Relaxed surfaces of AgCu2AsTe4 (I-42m)

Miller indices refer to the conventional cell with roughly a = 6.2 Å, c = 12.0 Å. A slab's termination, or an adsorbate's site, needn't be the most stable one. Unless it was free, the lattice is the bulk crystal's, which may come from another functional.

A (102) slab (5 Ag, 5 As, 10 Cu and 20 Te atoms), relaxed in r2SCAN+rVV10:
40
Lattice="6.1307 0 0 0 16.9616 0 0 0 23.1488" pbc="T T F"
Te 1.662 2.537 7.107
Te 1.34 6.496 7.07
As 5.838 8.534 7.308
Te 1.524 10.416 7.409
Te 1.644 14.662 7.354
Ag 0.713 0.202 8.04
Cu 0.264 4.431 7.964
Cu 0.436 12.581 8.055
Cu 2.762 1.987 9.291
Ag 2.892 6.337 9.316
Te 4.479 12.353 9.344
Te 4.452 0.055 9.435
Te 4.427 3.969 9.401
Cu 2.956 10.305 9.498
As 3.113 14.685 9.456
Te 4.664 8.435 9.665
Cu 6.074 16.82 11.369
Te 1.453 1.888 11.479
As 5.999 4.049 11.574
Te 1.492 10.231 11.556
Ag 6.093 12.53 11.574
Te 1.492 14.828 11.592
Te 1.453 6.21 11.67
Cu 6.074 8.24 11.78
Te 4.664 16.624 13.483
Te 4.427 4.129 13.747
Te 4.452 8.043 13.713
As 3.113 10.374 13.693
Cu 2.956 14.755 13.651
Ag 2.892 1.761 13.832
Te 4.479 12.707 13.805
Cu 2.762 6.111 13.858
Ag 0.713 7.896 15.109
Cu 0.436 12.479 15.093
Cu 0.264 3.667 15.185
Te 1.524 14.644 15.739
Te 1.644 10.398 15.795
As 5.838 16.525 15.841
Te 1.662 5.561 16.041
Te 1.34 1.602 16.079

A (112) slab (3 Ag, 3 As, 6 Cu and 12 Te atoms), relaxed in r2SCAN+rVV10 with the first 8 atoms held:
24
Lattice="7.2891 0 0 0 8.6701 0 0 0 22.3309" pbc="T T F"
As 4.711 0 10.685
Cu 1.066 2.168 10.685
Ag 4.711 4.335 10.685
Cu 1.066 6.503 10.685
Te 2.159 0 11.418
Te 2.087 4.335 11.515
Te 6.01 2.107 11.646
Te 6.01 6.563 11.646
As 0.123 4.335 6.889
Ag 0.025 0 7.7
Cu 3.694 2.256 7.73
Cu 3.694 6.414 7.73
Te 4.652 0 7.924
Te 4.974 4.335 7.897
Te 1.265 2.328 8.143
Te 1.265 6.342 8.143
Ag 2.026 0 14.217
Cu 5.781 2.162 14.187
As 2.145 4.335 14.154
Cu 5.781 6.508 14.187
Te 6.892 4.335 14.945
Te 6.728 0 15.075
Te 3.411 2.254 15.126
Te 3.411 6.416 15.126

A (110) slab (3 Ag, 3 As, 6 Cu and 12 Te atoms), relaxed in r2SCAN+rVV10 with the first 8 atoms held:
24
Lattice="7.2891 0 0 -2.1328 6.9701 0 0 0 25.2979" pbc="T T F"
Te 5.99 0.961 11.535
Cu 3.645 0 11.595
Cu -1.066 3.485 11.595
Te 1.279 4.446 11.656
Ag 0 0 13.763
Te 2.624 0.83 13.763
As 2.578 3.485 13.763
Te 5.13 4.218 13.763
Te 1.051 4.615 6.774
Te 6.125 0.861 7.404
Cu -0.609 3.254 7.949
Cu 1.867 6.6 7.949
Ag 2.241 3.735 9.061
Te 2.546 0.928 9.496
Te 5.014 4.264 9.496
As -2.072 6.925 9.483
Te 1.204 4.502 15.853
Cu 3.648 0.06 15.975
Te 6.073 0.9 16.03
Cu 6.166 3.464 15.975
Ag 2.988 3.182 17.461
Te 2.501 0.593 18.169
Te 5.321 4.405 18.169
As 7.227 0.046 18.252

A (103) slab (8 Ag, 8 As, 16 Cu and 32 Te atoms), relaxed in r2SCAN+rVV10:
64
Lattice="6.1307 0 0 0 21.8088 0 0 0 27.5783" pbc="T T F"
Te 2.277 2.652 7.505
Te 5.307 13.609 7.575
Te 1.271 6.423 8.162
Te 4.363 17.312 8.243
Cu 0.343 4.103 8.392
Cu 3.406 14.993 8.426
As 5.827 8.428 8.741
As 2.795 19.303 8.764
Ag 0.219 1.544 9.098
Te 1.464 10.278 9.322
Te 4.196 3.613 9.414
Te 1.147 14.558 9.352
Te 4.495 21.223 9.538
Cu 6.029 12.234 9.627
Cu 2.87 1.355 9.717
Ag 2.788 5.955 10.38
Ag 5.987 16.828 10.409
Te 4.657 7.859 11.04
Te 1.639 18.802 11.084
Cu 3.062 9.83 11.26
Cu 0.049 20.755 11.411
Te 4.456 11.963 11.57
Te 1.424 1.094 11.789
As 2.976 14.158 11.91
As 5.995 3.245 12.087
Te 1.551 5.185 12.717
Te 4.629 16.092 12.687
Cu 0.107 7.247 12.939
Cu 3.215 18.164 12.989
Te 1.597 9.267 13.262
Te 4.724 20.16 13.42
Ag 0.072 11.518 13.648
Ag 3.137 0.514 13.931
Te 1.659 13.681 14.159
Te 4.662 2.765 14.317
Cu 3.173 4.785 14.64
Cu 0.149 15.677 14.589
Te 4.617 6.848 14.862
Te 1.564 17.749 14.891
As 2.93 8.787 15.492
As 6.041 19.683 15.668
Te 4.49 10.938 15.789
Te 1.391 0.069 16.008
Cu 3.114 13.086 16.167
Cu 6.128 2.203 16.318
Te 1.592 4.173 16.538
Te 4.704 15.039 16.494
Ag 5.854 6.077 17.198
Ag 2.921 17.013 17.17
Cu 5.935 10.677 17.862
Te 1.43 12.618 18.04
Cu 2.963 21.607 17.952
Te 1.131 8.419 18.164
Te 4.212 19.283 18.226
Te 4.529 1.754 18.256
Ag 3.284 10.488 18.481
As 2.761 3.604 18.837
As 5.86 14.538 18.814
Cu 3.408 7.93 19.186
Cu 0.341 18.848 19.153
Te 1.298 16.529 19.335
Te 4.336 5.61 19.416
Te 2.242 20.233 20.003
Te 5.342 9.381 20.074

A (001) slab (3 Ag, 3 As, 6 Cu and 12 Te atoms), relaxed in r2SCAN+rVV10 with the first 12 atoms held:
24
Lattice="6.1307 0 0 0 6.1307 0 0 0 30.3642" pbc="T T F"
Ag 0 0 11.444
As 3.065 3.065 11.444
Te 4.555 1.575 13.06
Te 1.575 4.555 13.06
Cu 3.065 0 14.374
Cu 0 3.065 14.374
Te 1.49 1.49 15.689
Te 4.641 4.641 15.689
As 0 0 17.304
Ag 3.065 3.065 17.304
Te 4.641 1.49 18.92
Te 1.49 4.641 18.92
Te 5.125 1.006 7.287
Te 1.014 5.117 7.291
Cu 0.004 3.06 8.451
Cu 3.071 6.127 8.451
Te 1.619 1.609 9.823
Te 4.521 4.512 9.823
Cu 0.007 3.075 20.236
Cu 3.056 6.124 20.236
Te 1.629 1.614 21.604
Te 4.517 4.502 21.604
Ag 5.079 1.052 22.362
As 3.33 2.801 23.188

A (114) slab (5 Ag, 5 As, 10 Cu and 20 Te atoms), relaxed in r2SCAN+rVV10 with the first 16 atoms held:
40
Lattice="8.6701 0 0 4.3351 10.4647 0 0 0 25.3238" pbc="T T F"
Te 8.67 0.631 10.683
Te 4.335 0.531 10.75
Ag 4.335 3.281 10.841
As 8.67 3.281 10.841
Cu 6.503 6.718 12.055
Cu 10.838 6.718 12.055
Te 2.107 4.186 12.18
Te 6.563 4.186 12.18
Te 8.67 7.504 13.11
Te 4.335 7.404 13.178
Ag 4.335 10.154 13.269
As 8.67 10.154 13.269
Cu 2.168 3.126 14.483
Cu 6.503 3.126 14.483
Te 2.228 0.594 14.607
Te 6.442 0.594 14.607
Te 2.9 0.744 7.237
Te 5.77 0.744 7.237
Cu 2.259 3.006 7.968
Cu 6.411 3.006 7.968
As 4.335 7.049 8.207
Te 8.67 4.022 8.284
Te 4.335 4.401 8.273
Ag 8.67 6.652 8.995
Cu 6.5 10.408 9.533
Cu 10.84 10.408 9.533
Te 6.342 7.822 9.744
Te 10.998 7.822 9.744
Te 4.335 3.943 15.537
Te 8.67 3.845 15.642
Ag 8.67 6.629 15.734
As 4.335 6.674 15.768
Ag 4.335 1.577 16.936
Cu 6.714 10.041 16.933
Cu 10.626 10.041 16.933
Te 6.428 7.528 17.119
Te 10.912 7.528 17.119
Te 8.67 0.421 17.774
As 8.67 2.906 18.029
Te 8.67 9.914 18.592

A (211) slab (4 Ag, 4 As, 8 Cu and 16 Te atoms), relaxed in r2SCAN+rVV10 with the first 12 atoms held:
32
Lattice="7.2891 0 0 -0.4454 11.3183 0 0 0 24.8349" pbc="T T F"
Te 4.685 7.422 10.68
As 2.133 8.099 10.961
Te 3.412 3.139 11.316
Cu 1.066 4.049 11.628
Te 2.178 10.551 11.978
Ag 0 0 12.296
Te 0.834 6.404 12.539
Cu 5.777 7.269 12.963
Te -0.026 2.542 13.35
As 4.711 3.219 13.63
Te 5.545 9.577 13.986
Cu 3.199 10.488 14.298
Te 3.041 3.959 7.194
Te 2.363 1.361 8.035
As 7.03 1.844 8.134
Cu 1.516 5.454 8.493
Te 1.063 7.961 8.595
Ag 4.267 5.04 9.392
Te 6.951 4.077 9.505
Cu 6.217 8.994 9.459
Te 5.992 0.066 9.803
Cu 3.546 0.839 10.25
Te 4.71 5.652 14.625
Ag 1.788 6.109 15.177
Te 3.279 1.508 15.349
Cu 1.037 2.815 15.622
Cu 6.655 4.862 15.915
Te 2.057 8.827 15.865
Ag 5.823 2.141 16.319
As 6.899 9.502 16.303
Te 0.649 0.585 17.167
Te 1.257 4.588 17.398

A (111) slab (6 Ag, 6 As, 12 Cu and 24 Te atoms), relaxed in r2SCAN+rVV10 with the first 19 atoms held:
48
Lattice="8.6701 0 0 -4.3351 12.4959 0 0 0 26.0936" pbc="T T F"
Te 4.335 3.208 10.762
Ag 0 10.992 11.266
As 4.335 10.992 11.266
Te 2.107 0.011 11.826
Te 6.563 0.011 11.826
Cu -2.168 7.492 12.282
Cu 2.168 7.492 12.282
Te 4.335 8.746 12.682
Te 0 8.704 12.795
Ag 0 3.992 13.299
As 4.335 3.992 13.299
Te 2.228 5.507 13.859
Te 6.442 5.507 13.859
Cu 2.168 0.492 14.315
Cu 6.503 0.492 14.315
Te 4.335 1.746 14.715
Te 0 1.704 14.828
As 0 9.488 15.332
Ag 4.335 9.488 15.332
As 4.335 0.307 6.977
Te 2.387 1.886 7.718
Te 6.283 1.886 7.718
Ag 0 0.621 8.113
Te 0 10.611 8.489
Te 4.335 10.424 8.683
Cu -2.09 9.347 8.812
Cu 2.09 9.347 8.812
As 0 5.51 8.971
Ag 4.335 5.693 9.756
Te -2.009 7.049 9.772
Te 2.009 7.049 9.772
Cu 2.114 2.016 10.234
Cu 6.557 2.016 10.234
Te 0 3.449 10.631
Te -2.139 10.999 15.876
Te 2.139 10.999 15.876
Cu 2.171 6.054 16.333
Cu 6.499 6.054 16.333
Te 0 7.31 16.802
Te 4.335 7.221 16.854
As 0 2.685 17.303
Ag 4.335 2.258 17.53
Te 2.147 4.042 17.873
Te 6.523 4.042 17.873
Cu -2.052 12.342 17.963
Cu 2.052 12.342 17.963
Te 0 0.503 18.72
Te 4.335 0.115 19.246

A (213) slab (5 Ag, 5 As, 10 Cu and 20 Te atoms), relaxed in r2SCAN+rVV10 with the first 16 atoms held:
40
Lattice="7.2891 0 0 2.5782 13.464 0 0 0 25.3008" pbc="T T F"
Ag 4.711 11.66 10.566
Te 6.01 9.259 10.918
Cu 5.777 0.289 11.127
Te 9.376 11.445 11.368
As 2.133 2.383 11.688
Te 3.432 0.099 12.071
Cu 5.777 4.477 12.249
Te 6.87 2.193 12.397
Ag 2.133 6.57 12.81
Te 3.432 4.17 13.162
Cu 5.777 8.664 13.372
Te 6.798 6.356 13.612
As 2.133 10.758 13.933
Te 3.432 8.474 14.315
Cu 5.777 12.851 14.494
Te 6.87 10.568 14.641
As 7.337 12.474 7.157
Te 8.757 10.423 7.675
Te 4.787 11.976 7.799
Cu 1.173 0.646 8.458
Te 5.959 0.825 8.652
Ag 4.691 3.184 8.912
Te 2.006 2.959 9.058
As 4.825 7.647 9.201
Cu 1.17 5.288 9.484
Te 5.98 5.349 9.833
Cu 8.345 9.558 10.005
Te 2.365 7.357 10.164
Ag 6.616 1.463 15.085
Te 3.482 12.423 15.5
Cu 3.26 3.397 15.582
Te 4.137 1.098 16.124
As 6.901 5.497 16.134
Te 0.899 3.249 16.501
Cu 3.976 10.118 16.47
Cu 3.335 7.631 16.773
Te 4.34 5.301 16.896
Ag 6.495 9.123 16.921
Te 8.245 7.15 17.629
Te 4.381 9.013 18.626

A (312) slab (6 Ag, 6 As, 12 Cu and 24 Te atoms), relaxed in r2SCAN+rVV10 with the first 16 atoms held:
48
Lattice="7.2891 0 0 -3.0236 16.4165 0 0 0 24.1616" pbc="T T F"
Te -1.744 11.528 10.881
Te 3.412 3.256 10.984
Te -0.4 15.712 11.001
Te 4.685 7.586 11.053
Ag 0 0 11.44
Cu 1.066 4.104 11.44
As 2.133 8.208 11.44
Cu 3.199 12.312 11.44
Te 0.834 6.279 12.722
Te 2.178 10.463 12.842
Te 2.967 14.424 12.824
Te -0.026 2.337 12.893
As 4.711 2.959 13.28
Cu 5.777 7.064 13.28
Ag -0.445 11.168 13.28
Cu 0.621 15.272 13.28
Te 3.1 4.709 7.036
Te 5.189 10.464 7.11
Te -1.799 13.28 7.256
Te 2.438 2.006 7.46
As -0.195 2.393 7.626
Ag 2.871 10.027 8.349
Cu 3.546 14.426 8.309
Cu 1.507 5.924 8.514
Te 6.027 0.355 8.982
Te 0.88 8.332 9.08
Te 2.026 12.621 9.165
Te -0.323 4.389 9.319
Ag 4.285 5.443 9.396
Cu -1.556 9.419 9.458
Cu 3.599 1.149 9.585
As -0.433 13.406 9.635
Te 4.446 5.294 14.555
Te 3.493 1.075 14.666
Te 5.548 9.116 14.707
Te -0.341 13.53 14.861
Cu 1.092 1.836 15.141
As 4.343 14.044 15.052
Cu 3.199 9.991 15.221
Ag 1.549 5.583 15.389
Cu 1.108 11.43 15.356
Cu 6.322 4.533 15.898
Ag 5.838 1.87 16.077
Te 2.004 8.129 16.528
Te 3.182 12.229 16.53
Te -2.716 16.164 16.514
As 0.002 9.698 16.57
Te 0.843 3.515 17.11

A (105) slab (5 Ag, 5 As, 10 Cu and 20 Te atoms), relaxed in r2SCAN+rVV10 with the first 17 atoms held:
40
Lattice="6.1307 0 0 -3.0653 16.4087 0 0 0 26.59" pbc="T T F"
Cu 3.065 14.592 11.031
Te 1.49 9.788 11.461
Ag 3.065 4.956 11.579
Te 1.49 0.124 11.697
Cu 0 11.729 12.126
Te 4.641 7.004 12.525
As 0 2.093 12.674
Te 1.575 13.59 12.822
Cu 3.065 8.865 13.221
Te 1.49 4.061 13.65
Ag 0 15.638 13.768
Te -1.575 10.806 13.886
Cu 0 6.002 14.316
Te 4.641 1.278 14.715
As 3.065 12.775 14.863
Te 1.575 7.863 15.011
Cu 3.065 3.139 15.41
Te 2.332 2.681 7.914
As 0.338 13.313 8.384
Ag 0.323 1.029 8.794
Te 1.386 15.536 9.287
Cu 0.52 3.703 9.362
Te 1.434 6.052 9.603
Cu 2.848 1.061 9.793
Ag 2.053 12.001 9.819
Te -1.406 12.78 10.257
As -0.17 7.948 10.421
Te 4.572 2.866 10.545
Te -1.675 14.769 15.739
Ag -0.152 9.771 16.005
Te 4.542 5.133 16.121
Cu -0.005 0.36 16.56
As 2.838 6.864 17.102
Te 1.345 11.839 17.21
Te 2.016 1.743 17.29
Cu 0.007 14.1 17.535
Te 4.401 8.748 18.017
Cu 3.597 11.134 18.078
Te 0.995 16.337 18.061
Te -0.615 12.302 19.226
